Computed properties of ScP2S4Br (P4/mmm)

ScP2S4Br was derived from ScSb2S4I (P4/mmm; itself a randomly generated crystal) by replacing Sb by P, then replacing I by Br.

How was it computed?
VASP relaxed the cell in r2SCAN, with PBE PAW potentials (P, S, Sc_sv, Br), a 450 eV cutoff, Gaussian smearing of 0.1 eV. A copy was also relaxed with PBEsol (Quantum ESPRESSO).

Computing times, on virtual CPUs of a shared Intel Xeon server
Method | k-points | One run
r2SCAN (VASP) | 8×8×4 | not given
r2SCAN (GPAW) | 8×8×4 | 2.6 min on 8 CPUs
PBEsol (Quantum ESPRESSO) | 8×8×4 | not given
SCAN (VASP) | 8×8×4 | not given
One run is the wall time to compute the 8-atom cell from scratch, at fixed geometry with those k-points, plus any analysis of its bands, orbitals and charges, which differs between methods.

A machine-learned potential finds that this structure, once disturbed, distorts and gains at least 224 meV per atom. The formation energy's elemental references include the Br2 molecule, orthorhombic P and the S8 molecule. The density of states is a broadened average over interpolated bands, and can be 20% or more from the value at the Fermi level itself. The k-mesh alone can make changes of about 3% in the density of states, so its trend here is hardly resolved.

What does the calculation predict?
Property | Method and value
Formation energy (eV/atom) | r2SCAN gives −0.519, PBEsol gives −0.556
Volume per atom (Å³) | r2SCAN gives 23.42, PBEsol gives 22.95
Density of states at E_F (states/eV per atom) | r2SCAN gives 0.26, PBEsol gives 0.28

It has no band gap in r2SCAN, and the states at the Fermi level are mainly S p and P p.

What is known of its stability?
At 0 K, the machine-learned potential PET-MAD-S 1.6 finds it unstable, with imaginary vibration at the zone centre (down to 195i cm⁻¹).

Where are the atoms?
The crystal is tetragonal (P4/mmm). Its primitive cell in JSON:
{"lattice_angstrom": [[4.4537, 0.0, 0.0], [0.0, 4.4537, 0.0], [0.0, 0.0, 9.4471]], "species": ["S", "S", "S", "S", "Sc", "P", "P", "Br"], "fractional": [[0.5, 0.0, 0.3314], [0.0, 0.5, 0.3314], [0.0, 0.5, 0.6686], [0.5, 0.0, 0.6686], [0.5, 0.5, 0.5], [0.0, 0.0, 0.2642], [0.0, 0.0, 0.7358], [0.0, 0.0, 0.0]]}